Relaxed structures from a DFT study of an O vacancy near the interface of amorphous Al2O3 on amorphous InGa3Zn2O8

They can include metastable forms and reference structures, such as a clean host or a free molecule. Learned potentials proposed many of the starting structures, and made any amorphous part.

A periodic cell (Al104Ga60In20O315Zn40), relaxed in HSE06:
539
Lattice="11 11 0 -11 11 0 0 0 25.3497" pbc="T T T"
Ga -2.644 3.926 0.216
O -3.13 9.34 0.231
O 7.862 9.375 0.198
Ga -2.624 14.936 0.212
In 2.521 3.86 0.347
O 0.304 9.887 0.307
O 0.267 20.897 0.272
In 2.525 14.888 0.381
O -5.389 7.177 0.708
O 5.703 7.153 0.742
Zn -3.476 11.281 0.688
Zn 7.484 11.299 0.704
Zn 3.603 11.638 0.704
Zn -7.414 11.685 0.668
Ga -1.413 9.076 0.95
Ga -5.466 16.16 0.884
Ga 5.537 16.237 0.946
Ga -1.435 20.094 0.922
Ga 3.408 18.315 0.991
O 3.684 5.428 1.05
O -2.101 5.498 1.138
Ga 3.364 7.293 1.098
O 3.675 16.451 1.121
In -0.072 6.169 1.229
O 1.478 7.704 1.229
O -5.223 14.145 1.162
O 5.772 14.191 1.191
O -2.099 16.491 1.165
In -0.076 17.193 1.248
O 1.484 18.708 1.184
O -2.009 2.868 1.593
O -2.015 13.863 1.589
O 0.317 0.998 1.717
Zn -0.055 2.892 1.665
O 0.345 12.003 1.73
O -8.052 13.309 1.669
O 2.962 13.297 1.667
Zn -0.069 13.89 1.651
O -7.737 10.136 1.752
Zn -9.576 9.693 1.886
Zn 1.471 9.68 1.921
O 3.348 10.065 1.854
O -2.019 10.537 2.14
O 8.945 10.549 2.14
O -4.721 11.35 2.188
O 6.238 11.373 2.216
O -1.196 18.812 2.336
O 0.676 4.517 2.386
O -1.121 7.783 2.355
O 0.693 15.505 2.365
Ga -4.954 13.096 2.606
Ga 6.039 13.13 2.623
O -7.088 7.82 2.742
O -5.006 16.497 2.7
O -5.021 5.525 2.784
Zn -2.713 6.427 2.778
Zn -2.841 17.446 2.766
Ga 5.387 7.327 2.866
O 7.067 8.031 3.03
O -3.769 8.017 3.093
Ga -0.714 11.397 3.121
Ga 10.261 11.401 3.114
Zn -2.342 14.736 3.238
Zn -2.299 3.694 3.268
Ga -5.404 7.307 3.3
Ga -7.164 9.921 3.461
In -3.718 10.017 3.474
In 7.263 9.996 3.476
Ga -8.175 13.057 3.461
Ga 2.79 13.139 3.457
O 0.368 9.855 3.584
Ga 3.893 10.183 3.578
O 0.346 20.857 3.582
O -6.34 13.554 3.846
O 1.076 6.804 3.911
O -3.707 13.465 3.911
O 7.276 13.487 3.933
O 4.636 13.59 3.86
Zn -6.173 15.619 3.897
Zn 4.754 15.632 3.922
O 0.921 17.778 3.897
Zn 3.009 7.174 4.027
Ga -0.238 8.076 3.968
Ga -0.339 19.106 3.956
Ga 1.29 4.891 4.085
O -8.15 11.392 4.14
Ga 1.217 15.883 4.093
O 2.79 11.509 4.213
O -1.006 1.848 4.269
O -2.304 5.257 4.306
O -0.982 12.826 4.287
O -2.341 16.284 4.291
Zn 2.782 18.175 4.29
O -5.593 9.781 4.385
O 5.434 9.926 4.485
O 1.743 2.982 4.577
O 3.13 5.208 4.625
O 1.718 14.037 4.586
O 3.077 16.256 4.673
O 2.976 8.982 4.833
O 4.994 7.26 4.975
O -8.054 8.951 5.008
O -2.396 10.684 4.955
O 8.59 10.699 4.95
O -5.871 7.241 5.135
Zn 1.564 10.324 5.108
Zn -9.427 10.362 5.104
Ga -2.69 12.54 5.19
Ga 8.294 12.547 5.198
O -0.935 8.04 5.641
Ga -5.528 13.479 5.554
Ga 5.454 13.508 5.57
O -5.1 15.28 5.61
O 5.892 15.304 5.625
O -1.004 19.062 5.637
Zn -0.28 2.936 5.833
O 0.537 4.739 5.819
O 0.494 15.75 5.841
Ga 4.577 8.847 5.912
Zn -0.306 13.942 5.853
Ga -6.398 8.869 5.955
O -4.355 12.19 6.109
O 6.628 12.224 6.127
In -3.192 4.992 6.203
In -3.209 16.013 6.198
Zn 4.786 5.95 6.33
Zn 4.799 16.907 6.429
O -2.24 2.882 6.482
In 2.454 3.884 6.495
O -2.247 13.882 6.475
In 2.412 14.919 6.532
Zn -0.245 6.353 6.612
Zn -0.279 17.387 6.601
In -1.889 9.582 6.696
In 9.095 9.616 6.71
O 0.607 10.303 6.725
O -6.957 13.452 6.733
O 4.023 13.487 6.745
O 0.587 21.327 6.708
O -6.458 10.455 6.983
O 4.473 10.45 6.961
O -3.905 9.191 7.236
O 7.072 9.224 7.228
Ga 6.243 10.846 7.318
O 0.962 2.507 7.445
Ga -4.687 10.838 7.358
O -1.827 5.755 7.469
O 0.942 13.513 7.451
O -1.84 16.765 7.468
O 1.303 18.103 7.495
O 1.297 7.078 7.558
O -4.717 17.079 7.585
O 3.657 5.117 7.695
O -4.696 6.032 7.665
O 4.2 8.061 7.72
O 3.612 16.127 7.742
O -6.782 8.061 7.766
Ga 0.846 8.778 7.833
Zn -9.497 11.641 7.766
Zn 1.495 11.65 7.758
Ga 0.847 19.796 7.801
O -2.141 11.284 8.067
O 8.891 11.297 8.078
Ga -6.556 12.934 8.444
Ga 4.423 12.943 8.449
In -2.97 13.236 8.448
O -0.907 8.904 8.503
In 8.029 13.22 8.461
O -0.901 19.893 8.489
Ga 3.842 9.789 8.641
Zn 2.89 6.716 8.697
Ga -7.136 9.798 8.655
O -4.877 12.171 8.693
O 6.098 12.162 8.684
Zn 2.862 17.737 8.703
In -4.828 7.841 8.784
In 6.165 7.851 8.753
O -8.953 9.531 8.932
O -7.849 11.749 8.885
O 3.129 11.756 8.881
Ga -5.597 15.866 8.857
Ga 5.442 15.851 8.948
O 2.042 9.515 8.963
O -3.913 15.022 8.96
O -3.888 3.993 9.051
Ga 0.364 2.766 9.214
Zn -2.222 5.133 9.232
Ga 0.347 13.764 9.225
Zn -2.247 16.147 9.223
O -1.364 3.226 9.518
O -1.382 14.234 9.521
O -5.535 9.703 9.639
O 5.438 9.694 9.625
O -6.521 14.323 9.632
O 0.265 0.898 9.706
O 0.251 11.895 9.698
O 4.476 14.319 9.654
O 1.61 3.975 9.839
Ga -1.403 10.942 9.769
Ga 9.607 10.953 9.783
O 1.597 14.973 9.843
O 4.84 6.321 9.924
Ga -1.514 7.93 9.939
Ga -1.523 18.932 9.924
O -6.141 6.314 9.973
O -3.227 7.324 9.984
O -3.238 18.326 9.958
O -0.931 6.255 10.358
Zn -9.065 11.069 10.372
Zn 1.928 11.071 10.374
O -0.957 17.255 10.363
Zn 6.276 11.243 10.545
Zn -4.705 11.247 10.561
O -2.783 12.005 10.558
O 8.211 12.009 10.556
O 2.103 17.936 10.64
O 2.146 6.925 10.665
Ga 3.086 3.363 10.823
Ga 3.071 14.37 10.835
O -1.208 9.492 11.005
O -1.213 20.491 10.998
In 0.745 5.434 11.169
In 0.722 16.436 11.165
O -8.03 9.82 11.368
O 2.965 9.831 11.38
O -8.548 12.778 11.542
O 2.442 12.779 11.544
In -1.864 2.589 11.659
Ga 4.421 6.381 11.734
In -1.87 13.581 11.665
Zn -3.171 17.314 11.736
Zn -3.159 6.315 11.754
Ga 4.443 17.373 11.774
Ga 2.208 8.3 11.929
Ga 2.202 19.293 11.918
O -0.029 3.552 11.983
O 3.569 4.675 12.039
O -0.039 14.55 11.983
O -5.666 12.024 12.073
O 5.334 12.025 12.067
O -2.797 15.452 12.148
O 3.562 15.677 12.051
O -2.785 4.456 12.156
O -4.919 6.909 12.427
O 6.066 6.914 12.393
Zn -7.307 11.161 12.55
Zn 3.694 11.167 12.556
O -0.686 1.11 12.841
Ga 1.098 1.565 12.837
O -0.687 12.105 12.845
Ga 1.095 12.56 12.843
Ga -1.147 20.098 12.85
Ga -1.139 9.104 12.857
O 3.508 7.47 12.992
O -2.494 7.847 12.97
O 0.636 8.325 13.011
O 3.5 18.468 12.991
O -2.507 18.845 12.956
O 0.631 19.323 13.005
O 0.624 5.648 13.286
O 0.616 16.646 13.282
Ga -4.802 12.858 13.424
Ga 6.201 12.859 13.416
Ga 6.735 8.238 13.536
O -9.008 11.094 13.544
Ga -4.25 8.242 13.556
O 1.993 11.096 13.553
O -2.959 13.108 13.62
O 8.043 13.111 13.619
Al 0.063 4.056 13.698
O -4.995 14.666 13.694
O 6.008 14.668 13.686
Al 0.058 15.054 13.697
Al -3.164 4.086 13.842
Zn 4.136 4.159 13.775
O -4.421 10.035 13.797
O 6.569 10.031 13.788
Al -3.168 15.088 13.838
Zn 4.136 15.148 13.782
O 1.304 2.872 14.081
O 1.302 13.873 14.081
Al 0.717 7.051 14.286
Al 0.713 18.05 14.281
O -1.266 10.027 14.442
O 9.728 10.027 14.432
O -1.441 4.028 14.609
Ga -1.539 11.948 14.593
Ga 9.463 11.95 14.588
O -1.446 15.026 14.606
O -3.478 5.602 14.805
Al -7.243 7.495 14.838
Al 3.761 7.495 14.829
O -3.48 16.605 14.8
O 4.233 5.708 15.037
O 4.233 16.708 15.035
O -5.2 7.613 15.107
O 5.796 7.612 15.097
O -7.605 9.3 15.097
O 3.395 9.298 15.1
O -5.463 12.358 15.128
O 5.536 12.359 15.122
Al -8.959 10.483 15.171
Al 2.041 10.481 15.176
O 2.113 6.781 15.268
O -0.647 7.282 15.34
Al -4.498 10.842 15.331
Al 6.5 10.841 15.321
O 2.107 17.776 15.264
O -0.653 18.282 15.334
O 3.328 3.435 15.509
O 3.327 14.432 15.509
Al -5.094 5.792 15.638
Al -5.094 16.791 15.636
Al -2.208 6.495 15.754
Al -2.213 17.496 15.752
O -0.429 1.907 15.894
Al 1.484 2.522 15.855
Al 2.585 5.128 15.9
Al -1.012 8.997 15.945
O -2.904 11.376 15.916
O 8.092 11.376 15.911
O -0.429 12.906 15.892
Al 1.479 13.518 15.856
Al 2.582 16.124 15.896
Al -1.017 19.999 15.936
O 0.706 20.661 16.045
O 0.892 4.284 16.131
O -2.692 8.223 16.102
O 0.712 9.658 16.053
O -8.671 11.972 16.055
O 2.328 11.97 16.06
O 0.888 15.279 16.131
O -2.696 19.225 16.098
Al -6.17 13.701 16.175
Al 4.83 13.699 16.174
Al -1.113 3.571 16.404
Al -1.114 14.569 16.404
O -5.222 9.802 16.528
O 5.778 9.805 16.523
O -5.13 15.126 16.489
O 5.869 15.125 16.488
Al -4.364 8.216 16.748
Al 6.632 8.217 16.742
Al -6.888 9.36 16.737
Al 4.113 9.359 16.736
O -1.943 5.181 16.941
O -1.946 16.178 16.938
O -2.829 2.87 16.957
O -6.897 7.648 17.005
O 4.117 7.651 17.019
O -2.827 13.868 16.961
O -4.239 6.375 17.18
O -4.239 17.378 17.176
Al -3.607 4.415 17.367
Al -3.607 15.412 17.366
Al -2.932 12.208 17.486
Al 8.063 12.211 17.48
O 2.719 5.318 17.639
O -8.05 10.201 17.632
O 2.957 10.202 17.639
O 2.714 16.314 17.634
O -6.596 12.944 17.668
O 4.403 12.945 17.668
O 1.637 2.533 17.816
Al 1.207 9.62 17.787
O 1.634 13.53 17.82
Al 1.2 20.622 17.779
Al -8.226 12.028 17.925
Al 2.774 12.028 17.929
O -0.712 9.111 18.122
O -0.719 20.114 18.117
O -0.603 3.462 18.227
Al 1.264 4.349 18.241
Al 2.965 6.987 18.172
O 1.499 7.959 18.249
O -0.602 14.46 18.228
Al 1.258 15.347 18.237
Al 2.954 17.985 18.161
O 1.491 18.959 18.236
O -4.36 11.61 18.334
O 6.636 11.614 18.335
O -4.067 8.531 18.474
O 6.931 8.537 18.468
O -1.533 11.815 18.493
O 9.46 11.814 18.488
Al 0.024 1.806 18.562
O 0.21 5.738 18.586
O -10.017 11.2 18.604
O 0.988 11.195 18.616
Al 0.029 12.806 18.574
O 0.206 16.74 18.578
Al -3.654 6.831 18.941
Al -3.659 17.836 18.937
Al -1.435 5.06 18.966
Al -0.15 7.435 18.968
Al -1.437 16.061 18.962
Al -0.156 18.437 18.957
O -3.399 4.78 19.087
O -1.911 6.865 19.098
O -3.402 15.783 19.085
O -1.915 17.866 19.092
Al -5.76 12.542 19.211
Al 5.238 12.551 19.212
Al 9.557 10.249 19.348
Al -4.52 10.056 19.401
Al 6.474 10.06 19.391
Al -1.427 10.249 19.353
O -6.182 9.353 19.648
O 4.824 9.35 19.673
O -7.491 11.92 19.667
O 3.507 11.929 19.671
O 3.559 6.818 19.804
O 3.56 17.813 19.788
O 1.962 4.256 20.04
O 1.955 15.258 20.04
O -4.945 6.437 20.096
O 6.059 6.443 20.103
O -4.936 13.906 20.128
O 6.06 13.906 20.134
O -2.925 10.071 20.224
O 8.06 10.072 20.225
O 0.563 1.884 20.275
O 0.568 12.879 20.286
Al -9.926 11.14 20.487
Al 1.088 11.136 20.502
Al -4.758 15.697 20.515
Al 6.235 15.696 20.521
Al -5.999 7.831 20.639
O -8.809 9.731 20.592
O 2.213 9.734 20.616
O -5.167 11.458 20.624
O 5.817 11.46 20.628
O -1.13 4.705 20.692
O 0.29 7.488 20.688
Al 5.003 7.832 20.669
Al -7.136 10.453 20.673
Al 3.884 10.475 20.686
O -1.124 15.698 20.683
O 0.284 18.488 20.676
Al 3.026 5.483 20.802
O -0.458 10.312 20.792
Al 3.025 16.485 20.793
O -0.472 21.319 20.783
Al 1.404 3.048 21.221
Al 1.408 14.049 21.225
O 4.462 4.596 21.382
O 4.451 15.587 21.374
Al 0.145 5.817 21.541
Al 1.835 8.132 21.546
Al -4.319 12.813 21.468
Al 6.661 12.814 21.484
Al 0.148 16.817 21.529
Al 1.823 19.138 21.533
O -4.65 8.594 21.593
O 6.349 8.586 21.631
O 1.903 6.236 21.929
O -7.314 8.211 21.89
O 3.689 8.184 21.929
Al -3.282 9.559 21.884
Al 7.707 9.572 21.891
O 1.905 17.246 21.919
O -3.73 4.872 22.03
O -2.648 13.331 21.979
O 8.335 13.338 21.98
O -3.722 15.869 22.023
Al -2.051 4.199 22.143
Al -2.037 15.204 22.144
O -8.226 13.437 22.23
O 2.771 13.436 22.245
O -9.897 11.375 22.283
O 1.11 11.372 22.303
O 0.52 3.984 22.391
O 0.524 14.991 22.392
O -6.992 10.927 22.472
O 4.015 10.932 22.491
Al -0.271 10.154 22.605
Al -6.771 14.364 22.631
Al 4.217 14.377 22.644
Al -0.281 21.168 22.595
O -1.802 9.041 22.722
O -1.808 20.057 22.72
O -1.103 6.025 22.794
O -3.789 11.074 22.849
O -5.282 13.428 22.827
O 5.706 13.443 22.845
O -1.108 17.03 22.77
O 7.197 11.091 22.858
Al -8.427 11.818 23.034
O 0.897 19.808 23.04
O 0.914 8.803 23.058
Al 2.579 11.817 23.055
Al -4.352 5.764 23.436
O -5.921 6.389 23.421
Al -4.337 16.762 23.429
O 5.095 6.389 23.486
Al -6.714 7.906 23.489
Al 4.274 7.893 23.537
Al -5.528 10.788 23.5
Al 5.47 10.79 23.528
Al -2.466 12.329 23.459
Al 8.522 12.356 23.471
Al -1.656 18.471 23.535
Al -1.665 7.464 23.556
O -1.683 3.762 23.937
O -0.961 11.455 23.886
O 10.03 11.483 23.872
O -1.668 14.773 23.938
O -3.341 7.103 24.025
O -3.327 18.103 24.012
Al 0.079 3.985 24.055
O -5.535 9.133 24.136
Al 0.095 14.973 24.06
O 5.45 9.134 24.168
O -6.882 14.452 24.39
O 4.101 14.47 24.404
O 2.953 19.014 24.645
O 2.959 8 24.711
O 2.177 11.538 24.718
O -8.848 11.567 24.69
Al -5.221 13.552 24.738
O -4.314 4.578 24.819
Al 1.13 8.382 24.802
Al 5.759 13.587 24.762
O -4.292 15.553 24.793
Al 1.116 19.382 24.784
O -5.825 11.834 24.888
O 5.179 11.846 24.915
O -3.41 12.879 24.855
O 7.574 12.907 24.871
O 0.955 5.156 25.02
O -0.661 7.708 25.006
Al 6.676 8.181 25.037
O 0.951 16.15 25.032
O -0.672 18.704 24.995
O 0.574 2.612 25.06
Al -4.345 8.179 25.055
O 0.582 13.592 25.054
Al 0.437 0.76 25.209
Al 0.455 11.746 25.225
